Relaxed structures: I41/a ZrGeO4(001) on R-3m GaGeTe(0001)

3 cells of ZrGeO4(001) on 5 of GaGeTe(0001), with [110] along [10-10]; the film is strained by +2.0% and −1.9% in the plane and +0.1% along its normal. The learned potential PET-MAD placed the film on the substrate, for up to three pairs of terminations. DFT then relaxed up to 6 Å on each side of the interface, with the rest of the substrate held and the rest of the film rigid, and the same atoms of each slab alone.

The interface (20 Ga, 41 Ge, 84 O, 20 Te and 21 Zr atoms), relaxed in r2SCAN+rVV10:
186
Lattice="0 7.0215 0 -10.1347 -3.5107 0 0 0 53.76" pbc="T T F"
Te -10.127 -3.508 6.695
Te -8.1 0.002 6.695
Te -4.046 0.002 6.695
Te -6.073 3.513 6.695
Te -2.019 3.513 6.695
Ga -8.101 -2.338 7.952
Ga -10.128 1.173 7.952
Ga -6.074 1.173 7.952
Ga -2.021 1.173 7.952
Ga -4.047 4.684 7.952
Ge -8.107 -2.341 10.375
Ge -6.08 1.17 10.375
Ge -2.026 1.17 10.375
Ge -4.053 4.681 10.375
Ge 0.001 4.681 10.375
Ge -6.081 -1.17 11.187
Ge -8.108 2.34 11.187
Ge -4.054 2.341 11.187
Ge 0 2.341 11.187
Ge -2.027 5.851 11.187
Ga -6.081 -1.17 13.612
Ga -8.108 2.34 13.612
Ga -4.054 2.341 13.612
Ga 0 2.341 13.612
Ga -2.027 5.851 13.612
Te -8.108 0 14.872
Te -4.054 0 14.872
Te 0 0 14.872
Te -6.081 3.511 14.872
Te -2.027 3.511 14.872
Te -6.081 -1.17 18.438
Te -8.108 2.34 18.438
Te -4.054 2.341 18.438
Te 0 2.341 18.438
Te -2.027 5.851 18.438
Ga -8.108 0 19.698
Ga -4.054 0 19.698
Ga 0 0 19.698
Ga -6.081 3.511 19.698
Ga -2.027 3.511 19.698
Ge -8.108 0 22.122
Ge -4.054 0 22.122
Ge 0 0 22.122
Ge -6.081 3.511 22.122
Ge -2.027 3.511 22.122
Ge -8.108 -2.341 22.924
Ge -10.128 1.168 22.918
Ge -6.075 1.173 22.92
Ge -2.028 1.174 22.906
Ge -4.055 4.681 22.916
Ga -10.126 1.161 25.346
Ga -6.072 1.175 25.349
Ga -2.03 1.183 25.323
Ga -4.056 4.674 25.344
Ga -8.117 -2.346 25.357
Te -6.093 -1.162 26.595
Te -8.091 2.333 26.61
Te -4.04 2.345 26.615
Te -0.023 2.331 26.607
Te -2.018 5.868 26.555
O -8.852 -2.763 29.466
O -9.073 0.466 29.465
O -2.315 0.488 29.469
O -5.475 0.749 29.468
O -5.694 3.954 29.466
O -2.1 4.221 29.467
Ge -3.896 0.608 30.244
Ge -7.273 4.111 30.241
Ge -0.518 4.109 30.243
Zr -7.274 0.605 30.429
Zr -0.516 0.611 30.433
Zr -3.898 4.102 30.433
O -7.035 -1.368 31.139
O -4.128 -0.94 31.134
O -7.512 2.573 31.148
O -0.289 5.655 31.136
O -3.664 2.14 31.161
O -0.747 2.575 31.157
O -9.281 -2.72 32.172
O -8.643 0.414 32.171
O -1.885 0.414 32.173
O -5.904 0.79 32.171
O -5.268 3.924 32.173
O -2.527 4.3 32.172
Ge -8.964 -1.152 32.946
Ge -5.584 2.356 32.947
Ge -2.206 5.868 32.943
Zr -5.585 -1.153 32.995
Zr -8.962 2.358 32.996
Zr -2.207 2.357 33.001
O -7.481 -1.498 33.845
O -3.688 -0.807 33.844
O -7.065 2.702 33.848
O -0.725 5.522 33.844
O -4.104 2.013 33.851
O -0.308 2.702 33.851
O -5.806 0.264 34.767
O -8.742 0.942 34.768
O -1.986 0.942 34.768
O -9.184 3.775 34.767
O -2.428 3.775 34.767
O -5.364 4.453 34.768
Zr -3.895 0.601 35.627
Zr -7.273 4.112 35.627
Zr -0.517 4.112 35.627
Ge -7.274 0.601 35.689
Ge -0.518 0.601 35.689
Ge -3.896 4.112 35.689
O -7.591 -0.946 36.508
O -6.962 2.148 36.512
O -0.205 2.148 36.512
O -4.213 2.565 36.508
O -3.584 5.659 36.512
O -0.835 6.075 36.508
O -5.274 0.392 37.403
O -9.279 0.811 37.404
O -2.523 0.811 37.404
O -8.652 3.903 37.403
O -1.895 3.903 37.403
O -5.901 4.322 37.404
Ge -5.584 -1.154 38.226
Ge -8.962 2.357 38.226
Ge -2.205 2.357 38.226
Zr -8.963 -1.153 38.287
Zr -5.585 2.358 38.287
Zr -2.206 5.869 38.287
O -7.053 -0.815 39.146
O -7.494 2.018 39.147
O -0.738 2.017 39.147
O -3.675 2.695 39.146
O -4.116 5.528 39.147
O -0.296 6.206 39.146
O -8.742 -2.569 40.046
O -9.184 0.264 40.046
O -2.428 0.264 40.046
O -5.364 0.942 40.046
O -5.806 3.775 40.046
O -1.986 4.453 40.046
Zr -7.273 0.601 40.906
Zr -0.517 0.601 40.906
Zr -3.895 4.112 40.906
Ge -3.896 0.601 40.968
Ge -7.274 4.112 40.968
Ge -0.518 4.112 40.968
O -6.962 -1.363 41.791
O -4.213 -0.946 41.787
O -3.584 2.148 41.791
O -7.591 2.565 41.787
O -0.835 2.565 41.787
O -0.205 5.659 41.791
O -9.278 -2.707 42.698
O -8.652 0.401 42.698
O -1.895 0.401 42.698
O -5.9 0.804 42.698
O -5.273 3.912 42.698
O -2.522 4.314 42.698
Ge -8.963 -1.153 43.505
Ge -5.585 2.357 43.505
Ge -2.207 5.868 43.505
Zr -5.586 -1.154 43.57
Zr -8.965 2.357 43.57
Zr -2.208 2.357 43.57
O -7.477 -1.507 44.384
O -3.696 -0.801 44.383
O -4.098 2.003 44.384
O -7.074 2.71 44.383
O -0.317 2.71 44.383
O -0.72 5.514 44.384
O -5.798 0.324 45.398
O -8.752 0.878 45.398
O -1.996 0.878 45.398
O -9.176 3.835 45.398
O -2.42 3.835 45.398
O -5.374 4.389 45.398
Zr -3.897 0.6 46.123
Zr -7.275 4.111 46.123
Zr -0.518 4.111 46.123
Ge -7.275 0.599 46.367
Ge -0.519 0.599 46.367
Ge -3.897 4.11 46.367
O -3.762 -1.276 47.066
O -7.411 -1.035 47.067
O -7.141 2.235 47.066
O -0.384 2.235 47.066
O -4.033 2.476 47.067
O -0.655 5.987 47.067

The strained slab of I41/a ZrGeO4(001) alone (21 Ge, 84 O and 21 Zr atoms), relaxed in r2SCAN+rVV10:
126
Lattice="0 7.0215 0 -10.1347 -3.5107 0 0 0 30.72" pbc="T T F"
O -8.857 -2.774 6.558
O -9.069 0.474 6.558
O -2.313 0.474 6.558
O -5.479 0.736 6.558
O -5.691 3.985 6.558
O -2.101 4.247 6.558
Ge -3.896 0.606 7.329
Ge -7.274 4.116 7.329
Ge -0.518 4.117 7.329
Zr -7.274 0.605 7.527
Zr -0.517 0.606 7.527
Zr -3.896 4.116 7.527
O -7.043 -1.366 8.238
O -4.127 -0.933 8.238
O -3.665 2.144 8.238
O -7.504 2.577 8.238
O -0.748 2.578 8.238
O -0.287 5.655 8.238
O -9.284 -2.718 9.269
O -8.641 0.418 9.269
O -1.885 0.418 9.269
O -5.906 0.793 9.269
O -5.263 3.929 9.269
O -2.528 4.304 9.269
Ge -8.962 -1.15 10.039
Ge -5.583 2.361 10.039
Ge -2.205 5.871 10.039
Zr -5.584 -1.15 10.091
Zr -8.962 2.361 10.091
Zr -2.205 2.361 10.091
O -7.481 -1.496 10.941
O -3.686 -0.804 10.942
O -4.103 2.015 10.942
O -7.064 2.707 10.942
O -0.308 2.707 10.942
O -0.724 5.526 10.941
O -5.804 0.267 11.862
O -8.741 0.945 11.863
O -1.984 0.945 11.863
O -9.183 3.778 11.862
O -2.426 3.778 11.862
O -5.362 4.456 11.863
Zr -3.894 0.604 12.722
Zr -7.272 4.115 12.722
Zr -0.516 4.115 12.722
Ge -7.273 0.604 12.784
Ge -0.516 0.604 12.784
Ge -3.894 4.115 12.784
O -7.59 -0.943 13.603
O -6.96 2.151 13.607
O -0.204 2.151 13.607
O -4.212 2.568 13.603
O -3.582 5.662 13.607
O -0.833 6.079 13.603
O -5.272 0.395 14.498
O -9.278 0.814 14.499
O -2.522 0.814 14.499
O -8.65 3.906 14.498
O -1.894 3.906 14.498
O -5.9 4.324 14.499
Ge -5.582 -1.151 15.321
Ge -8.961 2.36 15.321
Ge -2.204 2.36 15.321
Zr -8.961 -1.15 15.382
Zr -5.583 2.361 15.382
Zr -2.205 5.872 15.382
O -7.052 -0.812 16.241
O -7.493 2.021 16.242
O -0.736 2.02 16.242
O -3.673 2.698 16.241
O -4.114 5.531 16.242
O -0.295 6.209 16.241
O -8.741 -2.566 17.141
O -9.183 0.267 17.141
O -2.426 0.267 17.141
O -5.362 0.945 17.141
O -5.804 3.778 17.141
O -1.984 4.456 17.141
Zr -7.272 0.604 18.001
Zr -0.516 0.604 18.001
Zr -3.894 4.115 18.001
Ge -3.894 0.604 18.063
Ge -7.273 4.115 18.063
Ge -0.516 4.115 18.063
O -6.96 -1.36 18.886
O -4.212 -0.943 18.882
O -3.582 2.151 18.886
O -7.59 2.568 18.882
O -0.833 2.568 18.882
O -0.204 5.662 18.886
O -9.277 -2.704 19.793
O -8.65 0.404 19.793
O -1.894 0.404 19.793
O -5.898 0.807 19.793
O -5.272 3.915 19.793
O -2.52 4.318 19.793
Ge -8.962 -1.15 20.599
Ge -5.584 2.36 20.599
Ge -2.205 5.871 20.599
Zr -5.585 -1.151 20.665
Zr -8.963 2.36 20.665
Zr -2.207 2.36 20.665
O -7.475 -1.504 21.479
O -3.694 -0.798 21.478
O -4.097 2.006 21.479
O -7.073 2.713 21.478
O -0.316 2.713 21.478
O -0.719 5.517 21.479
O -5.797 0.327 22.492
O -8.751 0.881 22.493
O -1.995 0.881 22.493
O -9.175 3.838 22.492
O -2.418 3.838 22.492
O -5.373 4.392 22.493
Zr -3.896 0.603 23.218
Zr -7.274 4.114 23.218
Zr -0.517 4.114 23.218
Ge -7.274 0.602 23.462
Ge -0.518 0.602 23.462
Ge -3.896 4.113 23.462
O -3.761 -1.273 24.161
O -7.41 -1.032 24.162
O -7.139 2.238 24.161
O -0.383 2.238 24.161
O -4.032 2.479 24.162
O -0.654 5.99 24.162
